Relaxed structures from a DFT study of Al(iPr-amd)I2 adsorbed on Al/Co-terminated CoAl(110)

They can include metastable forms and reference structures, such as a clean host or a free molecule. Learned potentials proposed many of the starting structures, and made any amorphous part.

A slab (Al57C8Co56H17I2N2), relaxed in rev-vdW-DF2 with the first 56 atoms held:
142
Lattice="13.9062 0 0 -4.6354 11.472 0 0 0 25" pbc="T T F"
Al 0 0 6
Al 6.953 0 6
Co 4.635 0.819 6
Co 11.589 0.819 6
Al 2.318 1.639 6
Al 9.271 1.639 6
Co 0 2.458 6
Co 6.953 2.458 6
Al 4.635 3.278 6
Al 11.589 3.278 6
Co 2.318 4.097 6
Co 9.271 4.097 6
Al 0 4.917 6
Al 6.953 4.917 6
Co -2.318 5.736 6
Co 4.635 5.736 6
Al 2.318 6.555 6
Al 9.271 6.555 6
Co 0 7.375 6
Co 6.953 7.375 6
Al -2.318 8.194 6
Al 4.635 8.194 6
Co 2.318 9.014 6
Co 9.271 9.014 6
Al 0 9.833 6
Al 6.953 9.833 6
Co -2.318 10.653 6
Co 4.635 10.653 6
Al 3.477 0 8.007
Al 10.43 0 8.007
Co 1.159 0.819 8.007
Co 8.112 0.819 8.007
Al 5.794 1.639 8.007
Al 12.747 1.639 8.007
Co 3.477 2.458 8.007
Co 10.43 2.458 8.007
Al 1.159 3.278 8.007
Al 8.112 3.278 8.007
Co -1.159 4.097 8.007
Co 5.794 4.097 8.007
Al 3.477 4.917 8.007
Al 10.43 4.917 8.007
Co 1.159 5.736 8.007
Co 8.112 5.736 8.007
Al -1.159 6.555 8.007
Al 5.794 6.555 8.007
Co 3.477 7.375 8.007
Co 10.43 7.375 8.007
Al 1.159 8.194 8.007
Al 8.112 8.194 8.007
Co -1.159 9.014 8.007
Co 5.794 9.014 8.007
Al -3.477 9.833 8.007
Al 3.477 9.833 8.007
Co 1.159 10.653 8.007
Co 8.112 10.653 8.007
Al 6.954 0 10
Co 4.627 0.825 9.995
Co 11.599 0.808 10.007
Al 2.307 1.631 10.028
Al 9.261 1.648 10.007
Co 0.008 2.446 10.008
Co 6.943 2.461 9.992
Al 4.63 3.276 10.026
Al 11.582 3.285 10.003
Co 2.322 4.088 9.996
Co 9.265 4.095 9.99
Al -0.004 4.929 10.008
Al 6.951 4.914 10.004
Co -2.318 5.735 9.992
Co 4.636 5.736 9.991
Al 9.274 6.543 10.007
Al 2.321 6.558 10.004
Co 0.006 7.377 9.99
Co 6.948 7.384 9.995
Al -2.311 8.186 10.004
Al 4.642 8.196 10.026
Co 2.329 9.01 9.991
Co 9.265 9.026 10.008
Al 0.011 9.824 10.006
Al 6.965 9.84 10.029
Co 4.645 10.648 9.996
Co -2.328 10.662 10.007
Al 0.001 -0.001 10.078
Co 8.085 0.819 11.927
Co 10.42 2.486 11.927
Co -1.182 4.117 11.928
Co 5.805 4.104 11.936
Co 8.101 5.706 11.93
Co 1.172 5.764 11.93
Co 3.468 7.367 11.936
Co 10.452 7.352 11.928
Co -1.146 8.985 11.927
Co 1.188 10.651 11.927
Co 3.435 2.421 11.982
Co 5.843 9.042 11.981
Al 10.37 0.083 12.062
Co 1.172 0.821 12.132
Al 5.79 1.635 12.107
Al 12.713 1.688 12.063
Al 8.111 3.265 12.138
Al 1.102 3.366 12.064
Al 3.473 4.916 12.102
Al 10.417 4.92 12.14
Al -1.145 6.548 12.139
Al 5.8 6.554 12.104
Al 8.168 8.105 12.061
Al 1.163 8.205 12.136
Al -3.439 9.778 12.069
Al 3.484 9.836 12.104
Co 8.108 10.641 12.134
Al -1.096 11.39 12.058
Al -4.626 11.468 14.083
I 2.493 1.819 14.28
I 6.738 9.71 14.279
H 12.155 2.563 14.787
H -1.77 9.523 14.837
H 9.986 8.065 14.972
N 13.199 0.998 15.561
H 10.494 1.076 15.829
C 12.369 2.178 15.803
N -4.072 10.687 15.767
C -1.843 9.659 15.93
H 0.153 3.529 16.029
C 9.977 8.247 16.06
H -1.377 10.622 16.184
C 13.784 0.163 16.43
C 11.01 1.842 16.425
H 10.377 2.742 16.441
H 8.935 8.19 16.407
H -1.265 8.853 16.404
C -3.304 9.607 16.384
C -0.797 3.302 16.535
H -1.411 4.215 16.526
H 10.551 7.438 16.538
H 11.1 1.474 17.459
H -3.327 9.747 17.479
H -0.581 3.052 17.585
C 13.714 0.238 17.926
H 0.807 0.439 18.34
H 13.034 1.026 18.257
H 8.737 10.75 18.338

A slab (Al57C8Co56H17I2N2), relaxed in rev-vdW-DF2 with the first 56 atoms held:
142
Lattice="13.9062 0 0 -4.6354 11.472 0 0 0 25" pbc="T T F"
Al 0 0 6
Al 6.953 0 6
Co 4.635 0.819 6
Co 11.589 0.819 6
Al 2.318 1.639 6
Al 9.271 1.639 6
Co 0 2.458 6
Co 6.953 2.458 6
Al 4.635 3.278 6
Al 11.589 3.278 6
Co 2.318 4.097 6
Co 9.271 4.097 6
Al 0 4.917 6
Al 6.953 4.917 6
Co -2.318 5.736 6
Co 4.635 5.736 6
Al 2.318 6.555 6
Al 9.271 6.555 6
Co 0 7.375 6
Co 6.953 7.375 6
Al -2.318 8.194 6
Al 4.635 8.194 6
Co 2.318 9.014 6
Co 9.271 9.014 6
Al 0 9.833 6
Al 6.953 9.833 6
Co -2.318 10.653 6
Co 4.635 10.653 6
Al 3.477 0 8.007
Al 10.43 0 8.007
Co 1.159 0.819 8.007
Co 8.112 0.819 8.007
Al 5.794 1.639 8.007
Al 12.747 1.639 8.007
Co 3.477 2.458 8.007
Co 10.43 2.458 8.007
Al 1.159 3.278 8.007
Al 8.112 3.278 8.007
Co -1.159 4.097 8.007
Co 5.794 4.097 8.007
Al 3.477 4.917 8.007
Al 10.43 4.917 8.007
Co 1.159 5.736 8.007
Co 8.112 5.736 8.007
Al -1.159 6.555 8.007
Al 5.794 6.555 8.007
Co 3.477 7.375 8.007
Co 10.43 7.375 8.007
Al 1.159 8.194 8.007
Al 8.112 8.194 8.007
Co -1.159 9.014 8.007
Co 5.794 9.014 8.007
Al -3.477 9.833 8.007
Al 3.477 9.833 8.007
Co 1.159 10.653 8.007
Co 8.112 10.653 8.007
Al 6.947 0.008 10.004
Co 4.63 0.817 9.99
Co 11.594 0.81 9.995
Al 2.315 1.636 10.004
Al 9.268 1.651 10.007
Co 0 2.458 9.991
Co 6.953 2.458 9.992
Al 4.639 3.265 10.007
Al 11.591 3.28 10.004
Co 2.314 4.106 9.996
Co 9.277 4.099 9.99
Al 0.006 4.918 10.026
Al 6.96 4.908 10.002
Co -2.307 5.733 9.992
Co 4.628 5.748 10.007
Al 9.281 6.546 10.006
Al 2.329 6.563 10.028
Co 0.009 7.369 9.996
Co 6.943 7.386 10.006
Al -2.318 8.194 10
Co 2.329 9.004 10.008
Co 9.261 9.018 9.996
Al -0.01 9.842 10.007
Al 6.942 9.826 10.028
Co 4.641 10.64 10.009
Co -2.328 10.656 9.992
Al 9.265 11.47 10.026
Al 4.635 8.195 10.078
Co 1.168 0.827 11.936
Co 8.09 0.841 11.929
Co 3.464 2.43 11.93
Co 10.442 2.488 11.93
Co -1.169 4.089 11.936
Co 5.818 4.076 11.927
Co 8.123 5.708 11.926
Co 10.457 7.375 11.927
Co -1.188 9.015 11.928
Co 1.147 10.681 11.928
Co 1.2 5.773 11.981
Co 8.064 10.623 11.982
Al 10.375 0.089 12.061
Al 5.781 1.644 12.14
Al 12.743 1.64 12.104
Al 1.163 3.278 12.101
Al 8.126 3.273 12.139
Al 3.534 4.827 12.063
Al 10.432 4.929 12.138
Al 5.83 6.504 12.057
Al -1.154 6.559 12.107
Co 3.466 7.372 12.134
Al 8.172 8.111 12.062
Al 1.097 8.275 12.06
Co 5.8 9.024 12.133
Al -3.484 9.83 12.104
Al 3.439 9.885 12.075
Al -1.162 11.461 12.137
Al 4.647 8.181 14.083
I 2.148 6.366 14.278
I 7.168 9.956 14.281
H 6.486 5.651 14.732
H 8.418 0.043 14.93
H 1.696 9.963 14.982
N 5.375 7.153 15.539
H 4.568 4.575 15.843
C 6.226 5.982 15.756
N 4.107 8.932 15.785
H 8.064 7.133 15.913
C 3.869 11.368 16.02
C 1.846 9.864 16.07
H 9.562 0.012 16.297
H 6.126 3.914 16.391
C 5.485 4.808 16.405
H 8.213 5.435 16.422
C 7.553 6.316 16.444
C 4.787 7.966 16.426
H 1.441 8.89 16.383
C 3.331 9.993 16.423
H 7.924 0.693 16.51
H 1.265 10.659 16.56
H 5.208 5.009 17.451
H 7.422 6.613 17.495
H 3.436 9.889 17.518
C 4.847 7.85 17.92
H 5.451 6.996 18.233
H 3.833 7.735 18.331
H 5.277 8.766 18.354

A slab (Al57C8Co56H17I2N2), relaxed in rev-vdW-DF2 with the first 56 atoms held:
142
Lattice="13.9062 0 0 -4.6354 11.472 0 0 0 25" pbc="T T F"
Al 0 0 6
Al 6.953 0 6
Co 4.635 0.819 6
Co 11.589 0.819 6
Al 2.318 1.639 6
Al 9.271 1.639 6
Co 0 2.458 6
Co 6.953 2.458 6
Al 4.635 3.278 6
Al 11.589 3.278 6
Co 2.318 4.097 6
Co 9.271 4.097 6
Al 0 4.917 6
Al 6.953 4.917 6
Co -2.318 5.736 6
Co 4.635 5.736 6
Al 2.318 6.555 6
Al 9.271 6.555 6
Co 0 7.375 6
Co 6.953 7.375 6
Al -2.318 8.194 6
Al 4.635 8.194 6
Co 2.318 9.014 6
Co 9.271 9.014 6
Al 0 9.833 6
Al 6.953 9.833 6
Co -2.318 10.653 6
Co 4.635 10.653 6
Al 3.477 0 8.007
Al 10.43 0 8.007
Co 1.159 0.819 8.007
Co 8.112 0.819 8.007
Al 5.794 1.639 8.007
Al 12.747 1.639 8.007
Co 3.477 2.458 8.007
Co 10.43 2.458 8.007
Al 1.159 3.278 8.007
Al 8.112 3.278 8.007
Co -1.159 4.097 8.007
Co 5.794 4.097 8.007
Al 3.477 4.917 8.007
Al 10.43 4.917 8.007
Co 1.159 5.736 8.007
Co 8.112 5.736 8.007
Al -1.159 6.555 8.007
Al 5.794 6.555 8.007
Co 3.477 7.375 8.007
Co 10.43 7.375 8.007
Al 1.159 8.194 8.007
Al 8.112 8.194 8.007
Co -1.159 9.014 8.007
Co 5.794 9.014 8.007
Al -3.477 9.833 8.007
Al 3.477 9.833 8.007
Co 1.159 10.653 8.007
Co 8.112 10.653 8.007
Al 0.006 0.002 10.027
Co 4.628 0.831 10.006
Co 11.599 0.816 9.992
Al 2.329 1.646 10.029
Al 9.282 1.629 10.006
Co 0.009 2.453 9.996
Co 6.944 2.47 10.006
Al 11.589 3.277 10
Co 2.329 4.087 10.009
Co 9.262 4.101 9.996
Al -0.01 4.925 10.007
Al 6.942 4.909 10.028
Co 4.642 5.723 10.009
Co 11.579 5.739 9.991
Al 2.312 6.563 10.005
Al 9.266 6.553 10.026
Co -0.005 7.372 9.99
Co 6.958 7.366 9.995
Al -2.32 8.192 10.004
Al 4.632 8.206 10.007
Co 2.318 9.013 9.992
Co 9.271 9.014 9.991
Al 0.004 9.82 10.007
Al 6.956 9.836 10.005
Co -2.321 10.662 9.996
Co 4.642 10.654 9.99
Al 2.325 11.463 10.002
Al 4.635 3.279 10.078
Co 8.123 0.791 11.925
Co 10.458 2.458 11.927
Co -1.187 4.098 11.927
Co 1.148 5.764 11.928
Co 3.455 7.396 11.93
Co 10.44 7.383 11.936
Co -1.171 8.985 11.93
Co 5.807 9.043 11.93
Co 1.182 10.631 11.927
Co 8.103 10.645 11.936
Co 1.202 0.856 11.982
Co 8.065 5.708 11.98
Al 10.432 0.012 12.138
Al 5.83 1.588 12.055
Al 12.753 1.643 12.107
Co 3.467 2.456 12.134
Al 8.173 3.195 12.061
Al 1.098 3.359 12.06
Co 5.801 4.108 12.132
Al 10.423 4.914 12.104
Al 3.441 4.969 12.077
Al -1.161 6.544 12.136
Al 5.74 6.644 12.061
Al 1.146 8.2 12.141
Al 8.108 8.196 12.104
Al -3.472 9.833 12.102
Al 3.49 9.828 12.139
Al -1.101 11.383 12.063
Al 4.652 3.261 14.082
I 2.149 1.456 14.28
I 7.176 5.036 14.278
H 6.515 0.741 14.71
H 1.783 5.149 14.937
H 3.923 6.625 15.013
N 5.398 2.232 15.53
C 6.255 1.064 15.738
N 4.121 4.004 15.789
H -0.032 11.122 15.815
H 8.088 2.224 15.901
C 1.89 5.011 16.026
C 3.966 6.44 16.099
H 1.439 4.044 16.293
H 8.247 0.521 16.388
C 7.583 1.398 16.424
C 4.816 3.043 16.423
C 3.364 5.073 16.436
H 5.018 6.506 16.415
H 1.528 10.463 16.359
C 0.884 11.355 16.378
H 1.321 5.812 16.521
H 3.399 7.241 16.598
H 5.242 0.077 17.426
H 7.456 1.68 17.48
H 3.425 4.929 17.529
C 4.899 2.931 17.916
H 5.486 2.063 18.222
H 3.89 2.846 18.346
H 5.362 3.837 18.338
